Relaxed surfaces of TaTiB4 (P6/mmm)

Miller indices refer to the conventional cell with roughly a = 3.1 Å, c = 6.5 Å. A slab's termination, or an adsorbate's site, needn't be the most stable one. Unless it was free, the lattice is the bulk crystal's, which may come from another functional.

A (10-12) slab (20 B, 5 Ta and 5 Ti atoms), relaxed in r2SCAN:
30
Lattice="3.0599 0 0 0 8.3953 0 0 0 23.8615" pbc="T T F"
B 1.53 3.273 7.503
B 0 7.483 7.545
Ti 1.53 0.832 7.871
B 0 2.628 7.916
Ta 0 5.044 7.906
B 1.53 6.877 7.949
B 0 1.531 9.473
B 1.53 5.799 9.554
Ta 1.53 3.375 9.887
Ti 0 7.572 9.892
B 1.53 0.962 10.167
B 0 5.225 10.222
B 0 4.117 11.625
B 1.53 8.255 11.568
Ta 0 1.704 11.931
Ti 1.53 5.902 11.931
B 0 7.686 12.236
B 1.53 3.548 12.294
B 0 6.578 13.639
B 1.53 2.446 13.694
Ta 1.53 0.033 13.975
Ti 0 4.231 13.97
B 1.53 6.004 14.308
B 0 1.876 14.389
B 0 0.78 15.946
B 1.53 4.926 15.912
Ti 1.53 2.576 15.991
Ta 0 6.759 15.955
B 0 4.32 16.317
B 1.53 0.135 16.359

A (11-24) slab (40 B, 10 Ta and 10 Ti atoms), relaxed in r2SCAN:
60
Lattice="5.2998 0 0 0 8.9356 0 0 0 24.9938" pbc="T T F"
B 0.843 2.565 7.527
B 4.457 2.565 7.527
Ti 0 0.242 7.594
Ta 0 4.739 7.639
B 0.832 7.034 7.563
B 4.468 7.034 7.563
B 1.773 1.416 8.413
B 3.526 1.416 8.413
B 1.779 5.933 8.466
B 3.521 5.933 8.466
Ta 2.65 3.687 8.588
Ti 2.65 8.151 8.588
B 0.888 0.396 9.673
B 4.412 0.396 9.673
B 0.883 4.927 9.747
B 4.417 4.927 9.747
Ta 0 2.653 9.768
Ti 0 7.123 9.766
Ta 2.65 1.6 10.803
B 1.769 3.858 10.84
B 3.531 3.858 10.84
Ti 2.65 6.067 10.807
B 1.768 8.265 10.778
B 3.531 8.265 10.778
Ta 0 0.548 11.948
B 0.882 7.225 11.917
B 4.418 7.225 11.917
B 0.885 2.818 11.983
B 4.415 2.818 11.983
Ti 0 5.014 11.952
Ti 2.65 3.98 13.042
B 1.765 6.176 13.01
B 3.534 6.176 13.01
Ta 2.65 8.446 13.045
B 1.768 1.769 13.077
B 3.532 1.769 13.077
B 0.882 0.729 14.216
B 4.418 0.729 14.216
Ti 0 2.927 14.187
B 0.881 5.136 14.154
B 4.419 5.136 14.154
Ta 0 7.394 14.191
Ti 2.65 1.871 15.228
B 1.767 4.067 15.247
B 3.533 4.067 15.247
Ta 2.65 6.341 15.226
B 1.762 8.598 15.321
B 3.538 8.598 15.321
Ti 0 0.843 16.406
Ta 0 5.307 16.406
B 0.871 3.061 16.528
B 4.429 3.061 16.528
B 0.877 7.578 16.581
B 4.423 7.578 16.581
B 1.818 1.96 17.431
B 3.482 1.96 17.431
Ta 2.65 4.255 17.355
Ti 2.65 8.752 17.4
B 1.807 6.429 17.467
B 3.493 6.429 17.467

A (10-13) slab (56 B, 14 Ta and 14 Ti atoms), relaxed in r2SCAN:
84
Lattice="3.0599 0 0 0 20.5516 0 0 0 26.6534" pbc="T T F"
Ti 0 2.213 7.563
B 0 4.523 7.638
B 1.53 14.851 7.72
B 1.53 3.83 7.902
B 0 14.112 8.102
Ta 1.53 6.186 8.397
Ta 0 16.461 8.37
B 1.53 8.622 8.513
B 0 18.909 8.51
B 0 7.947 8.781
B 1.53 18.238 8.82
B 0 12.677 9.147
Ti 1.53 0.004 9.155
B 1.53 2.403 9.211
Ti 0 10.243 9.168
B 1.53 11.979 9.659
B 0 1.696 9.762
Ta 0 4.138 9.995
Ta 1.53 14.396 10
B 1.53 16.851 10.134
B 0 6.57 10.153
B 1.53 5.875 10.7
B 0 16.155 10.682
Ti 1.53 8.234 10.835
Ti 0 18.513 10.838
B 0 0.331 10.907
B 1.53 10.622 10.876
B 0 9.92 11.449
B 1.53 20.192 11.458
Ta 1.53 2.067 11.634
Ta 0 12.341 11.626
B 1.53 4.5 11.836
B 0 14.777 11.834
B 0 3.81 12.376
B 1.53 14.08 12.365
Ti 0 6.187 12.504
Ti 1.53 16.455 12.479
B 0 8.572 12.611
B 1.53 18.841 12.604
B 0 18.153 13.149
B 1.53 7.885 13.159
Ta 0 0.025 13.327
Ta 1.53 10.301 13.327
B 0 2.449 13.505
B 1.53 12.718 13.495
B 1.53 1.762 14.049
B 0 12.03 14.043
Ti 0 14.415 14.149
Ti 1.53 4.148 14.175
B 1.53 6.523 14.288
B 0 16.793 14.278
B 0 5.826 14.819
B 1.53 16.102 14.818
Ta 0 8.261 15.027
Ta 1.53 18.536 15.02
B 1.53 0.41 15.196
B 0 10.682 15.204
B 0 20.271 15.746
Ti 0 2.09 15.815
B 1.53 9.98 15.777
Ti 1.53 12.369 15.818
B 0 4.447 15.971
B 1.53 14.727 15.953
B 1.53 3.751 16.519
B 0 14.032 16.501
Ta 1.53 6.206 16.654
Ta 0 16.465 16.659
B 0 18.906 16.891
B 1.53 8.624 16.994
B 1.53 18.199 17.443
Ti 1.53 0.046 17.499
B 0 7.925 17.506
Ti 0 10.359 17.485
B 1.53 2.364 17.833
B 0 12.655 17.872
B 0 1.694 18.143
B 1.53 11.981 18.14
Ta 0 4.142 18.284
Ta 1.53 14.417 18.257
B 0 6.491 18.552
B 1.53 16.772 18.752
B 1.53 5.752 18.934
B 0 16.079 19.015
Ti 0 18.389 19.09

A (0001) slab (8 B, 2 Ta and 2 Ti atoms), relaxed in r2SCAN with the first 6 atoms held:
12
Lattice="3.0599 0 0 -1.5299 2.6499 0 0 0 26.3385" pbc="T T F"
Ta 0 0 10.706
B 1.53 0.883 12.378
B 0 1.767 12.378
Ti 0 0 13.961
B 1.53 0.883 15.545
B 0 1.767 15.545
Ti 0 0 7.552
B 1.53 0.883 9.017
B 0 1.767 9.017
Ta 0 0 17.197
B 1.53 0.883 18.842
B 0 1.767 18.842
